Relaxed structures: Fm-3m TiN(100) on I-42d CdSnAs2(100)

8 cells of TiN(100) on 1 of CdSnAs2(100), with [011] along [010]; the film is strained by +2.3% and +0.1% in the plane and −0.2% along its normal. The learned potential PET-MAD placed the film on the substrate, for up to three pairs of terminations. DFT then relaxed up to 6 Å on each side of the interface, with the rest of the substrate held and the rest of the film rigid, and the same atoms of each slab alone.

The interface (32 As, 16 Cd, 48 N, 16 Sn and 48 Ti atoms), relaxed in r2SCAN+rVV10:
160
Lattice="6.1211 0 0 0 11.989 0 0 0 50.4" pbc="T T F"
As 5.055 0.548 6.844
As 0.711 10.831 6.966
Sn 2.974 11.752 8.429
Sn 5.608 8.914 8.469
Cd 5.687 2.386 8.612
Cd 3.647 6.797 8.827
As 4.612 4.514 9.842
As 1.674 1.538 9.891
As 1.381 7.628 9.854
As 4.464 10.509 10.19
Cd 0.074 0.067 11.45
Sn 0.055 5.991 11.423
Sn 3.084 3.046 11.457
Cd 2.955 8.915 11.549
As 4.563 1.499 12.994
As 1.53 4.496 12.967
As 4.618 7.493 12.994
As 1.53 10.49 13.022
Sn 3.061 0 14.524
Cd 0 2.997 14.524
Cd 3.061 5.995 14.524
Sn 0 8.992 14.524
As 4.591 10.49 16.027
As 1.558 1.499 16.055
As 4.591 4.496 16.082
As 1.503 7.493 16.055
Cd 0 0 17.585
Sn 3.061 2.997 17.585
Sn 0 5.995 17.585
Cd 3.061 8.992 17.585
As 4.563 1.499 19.115
As 1.53 4.496 19.088
As 4.618 7.493 19.115
As 1.53 10.49 19.143
Sn 3.061 0 20.645
Cd 0 2.997 20.645
Cd 3.061 5.995 20.645
Sn 0 8.992 20.645
As 4.591 10.49 22.148
As 1.558 1.499 22.176
As 4.591 4.496 22.203
As 1.503 7.493 22.176
Cd 0 0 23.706
Sn 3.061 2.997 23.706
Sn 0 5.995 23.706
Cd 3.061 8.992 23.706
As 4.563 1.499 25.236
As 1.53 4.496 25.209
As 4.618 7.493 25.236
As 1.53 10.49 25.264
Cd 0.259 2.751 26.7
Sn 5.988 9.12 26.73
Sn 3.066 0.012 26.835
Cd 3.047 6.005 26.756
As 4.603 4.195 27.919
As 1.441 7.658 28.129
As 1.652 1.461 28.514
As 4.623 10.572 28.467
Sn 6.012 5.902 29.226
Sn 3.555 2.78 29.917
Cd 2.709 9.241 29.899
Cd 0.776 11.334 29.964
As 2.079 5.014 30.546
As 3.894 6.761 30.599
N 2.785 0.398 32.984
N 5.838 0.402 32.958
Ti 4.297 1.921 33.036
N 5.853 3.406 32.988
N 2.79 9.37 32.995
N 5.835 9.369 32.992
Ti 1.273 10.858 33.014
Ti 1.24 1.888 33.108
N 2.787 3.383 33.075
Ti 1.274 4.896 33.062
Ti 4.336 4.935 33.087
N 5.881 6.393 33.074
Ti 1.236 7.882 33.144
Ti 4.298 7.865 33.061
Ti 4.324 10.886 33.092
N 2.747 6.404 33.179
Ti 2.783 0.389 35.103
Ti 5.846 0.384 35.098
N 1.25 1.89 35.08
N 4.317 1.891 35.072
Ti 2.789 3.394 35.126
Ti 5.839 3.401 35.121
N 1.252 4.884 35.128
N 4.319 4.889 35.1
Ti 5.849 6.38 35.149
N 1.248 7.895 35.113
N 4.317 7.895 35.107
Ti 2.788 9.399 35.124
Ti 5.837 9.394 35.123
N 1.253 10.885 35.067
N 4.316 10.888 35.072
Ti 2.783 6.387 35.159
N 2.784 0.395 37.224
N 5.843 0.395 37.222
Ti 1.252 1.886 37.186
Ti 4.315 1.891 37.19
N 2.784 3.388 37.239
N 5.845 3.387 37.234
Ti 1.254 4.883 37.219
Ti 4.318 4.889 37.206
N 5.844 6.391 37.249
Ti 1.251 7.896 37.207
Ti 4.316 7.892 37.211
N 2.784 9.389 37.235
N 5.844 9.39 37.233
Ti 1.253 10.887 37.185
Ti 4.313 10.889 37.183
N 2.784 6.39 37.257
Ti 2.783 0.396 39.334
Ti 5.843 0.396 39.334
N 1.256 1.893 39.307
N 4.316 1.893 39.307
Ti 2.783 3.393 39.334
Ti 5.843 3.393 39.334
N 1.256 4.891 39.307
N 4.316 4.891 39.307
Ti 2.783 6.39 39.334
Ti 5.843 6.39 39.334
N 1.256 7.888 39.307
N 4.316 7.888 39.307
Ti 2.783 9.387 39.334
Ti 5.843 9.387 39.334
N 1.256 10.885 39.307
N 4.316 10.885 39.307
N 2.786 0.394 41.427
N 5.847 0.394 41.427
Ti 1.254 1.893 41.407
Ti 4.315 1.893 41.407
N 2.786 3.392 41.427
N 5.847 3.392 41.427
Ti 1.254 4.89 41.407
Ti 4.315 4.89 41.407
N 2.786 6.389 41.427
N 5.847 6.389 41.427
Ti 1.254 7.887 41.407
Ti 4.315 7.887 41.407
N 2.786 9.386 41.427
N 5.847 9.386 41.427
Ti 1.254 10.884 41.407
Ti 4.315 10.884 41.407
Ti 2.786 0.394 43.396
Ti 5.847 0.394 43.396
Ti 2.786 3.391 43.396
Ti 5.847 3.391 43.396
Ti 2.786 6.388 43.396
Ti 5.847 6.388 43.396
Ti 2.786 9.385 43.396
Ti 5.847 9.385 43.396
N 1.258 1.894 43.566
N 4.319 1.894 43.566
N 1.258 4.891 43.566
N 4.319 4.891 43.566
N 1.258 7.888 43.566
N 4.319 7.888 43.566
N 1.258 10.886 43.566
N 4.319 10.886 43.566

The slab of I-42d CdSnAs2(100) alone (32 As, 16 Cd and 16 Sn atoms), relaxed in r2SCAN+rVV10:
64
Lattice="6.1211 0 0 0 11.989 0 0 0 38.4" pbc="T T F"
As 5.055 0.548 6.93
As 0.711 10.831 7.052
Sn 2.974 11.752 8.515
Sn 5.608 8.914 8.555
Cd 5.687 2.386 8.699
Cd 3.647 6.797 8.914
As 4.612 4.514 9.928
As 1.381 7.628 9.94
As 1.674 1.538 9.977
As 4.464 10.509 10.277
Cd 0.074 0.067 11.536
Sn 3.084 3.046 11.543
Sn 0.055 5.991 11.509
Cd 2.955 8.915 11.635
As 4.563 1.499 13.08
As 1.53 4.496 13.053
As 4.618 7.493 13.08
As 1.53 10.49 13.108
Sn 3.061 0 14.611
Cd 0 2.997 14.611
Cd 3.061 5.995 14.611
Sn 0 8.992 14.611
As 1.558 1.499 16.141
As 1.503 7.493 16.141
As 4.591 10.49 16.113
As 4.591 4.496 16.168
Cd 0 0 17.671
Sn 3.061 2.997 17.671
Sn 0 5.995 17.671
Cd 3.061 8.992 17.671
As 4.563 1.499 19.201
As 1.53 4.496 19.174
As 4.618 7.493 19.201
As 1.53 10.49 19.229
Sn 3.061 0 20.732
Cd 0 2.997 20.732
Cd 3.061 5.995 20.732
Sn 0 8.992 20.732
As 4.591 10.49 22.234
As 1.558 1.499 22.262
As 4.591 4.496 22.289
As 1.503 7.493 22.262
Cd 0 0 23.792
Sn 3.061 2.997 23.792
Sn 0 5.995 23.792
Cd 3.061 8.992 23.792
As 4.563 1.499 25.323
As 1.53 4.496 25.295
As 4.618 7.493 25.323
As 1.53 10.49 25.35
Cd 0.136 2.89 26.776
Cd 2.994 6.05 26.884
Sn 6.092 9.053 26.853
Sn 3.012 11.972 26.887
As 4.736 4.491 28.123
As 1.385 7.541 28.409
As 1.675 1.591 28.474
As 4.568 10.504 28.479
Cd 5.514 0.814 29.523
Cd 3.496 8.377 29.695
Sn 3.558 2.919 29.835
Sn 0.089 5.768 29.868
As 2.337 4.851 31.339
As 4.138 6.556 31.463

The strained slab of Fm-3m TiN(100) alone (48 N and 48 Ti atoms), relaxed in r2SCAN+rVV10:
96
Lattice="6.1211 0 0 0 11.989 0 0 0 24" pbc="T T F"
N 2.778 0.392 6.714
N 5.839 0.392 6.714
N 2.778 3.389 6.714
N 5.839 3.389 6.714
N 2.778 6.386 6.714
N 5.839 6.386 6.714
N 2.778 9.383 6.714
N 5.839 9.383 6.714
Ti 1.248 1.89 6.873
Ti 4.309 1.89 6.873
Ti 1.248 4.887 6.873
Ti 4.308 4.887 6.873
Ti 1.248 7.885 6.873
Ti 4.309 7.884 6.873
Ti 1.248 10.882 6.873
Ti 4.308 10.882 6.873
N 1.248 1.89 8.839
N 4.309 1.89 8.839
N 1.248 4.887 8.839
N 4.309 4.888 8.839
N 1.248 7.885 8.838
N 4.308 7.885 8.839
N 1.248 10.882 8.839
N 4.309 10.882 8.839
Ti 2.778 0.391 8.873
Ti 5.839 0.391 8.873
Ti 2.779 3.389 8.873
Ti 5.838 3.389 8.873
Ti 2.778 6.386 8.873
Ti 5.838 6.386 8.873
Ti 2.778 9.384 8.873
Ti 5.839 9.384 8.873
Ti 1.248 1.89 10.927
Ti 4.309 1.891 10.927
Ti 1.248 4.888 10.927
Ti 4.308 4.888 10.927
Ti 1.248 7.885 10.927
Ti 4.309 7.885 10.927
Ti 1.248 10.882 10.927
Ti 4.308 10.882 10.927
N 2.778 0.392 10.974
N 5.839 0.392 10.974
N 2.778 3.389 10.974
N 5.839 3.389 10.974
N 2.778 6.386 10.974
N 5.839 6.386 10.974
N 2.779 9.383 10.974
N 5.839 9.383 10.974
N 1.25 1.89 13.04
N 4.31 1.89 13.04
N 1.25 4.887 13.04
N 4.31 4.887 13.04
N 1.25 7.885 13.04
N 4.31 7.885 13.04
N 1.25 10.882 13.04
N 4.31 10.882 13.04
Ti 2.777 0.392 13.067
Ti 5.838 0.392 13.067
Ti 2.777 3.39 13.067
Ti 5.838 3.39 13.067
Ti 2.777 6.387 13.067
Ti 5.838 6.387 13.067
Ti 2.777 9.384 13.067
Ti 5.838 9.384 13.067
Ti 1.248 1.889 15.14
Ti 4.309 1.889 15.14
Ti 1.248 4.887 15.14
Ti 4.309 4.887 15.14
Ti 1.248 7.884 15.14
Ti 4.309 7.884 15.14
Ti 1.248 10.881 15.14
Ti 4.309 10.881 15.14
N 2.78 0.391 15.16
N 5.841 0.391 15.16
N 2.78 3.388 15.16
N 5.841 3.388 15.16
N 2.78 6.386 15.16
N 5.841 6.386 15.16
N 2.78 9.383 15.16
N 5.841 9.383 15.16
Ti 2.78 0.39 17.129
Ti 5.841 0.39 17.129
Ti 2.78 3.388 17.129
Ti 5.841 3.388 17.129
Ti 2.78 6.385 17.129
Ti 5.841 6.385 17.129
Ti 2.78 9.382 17.129
Ti 5.841 9.382 17.129
N 1.252 1.891 17.298
N 4.313 1.891 17.298
N 1.252 4.888 17.298
N 4.313 4.888 17.298
N 1.252 7.885 17.298
N 4.313 7.885 17.298
N 1.252 10.883 17.298
N 4.313 10.883 17.298
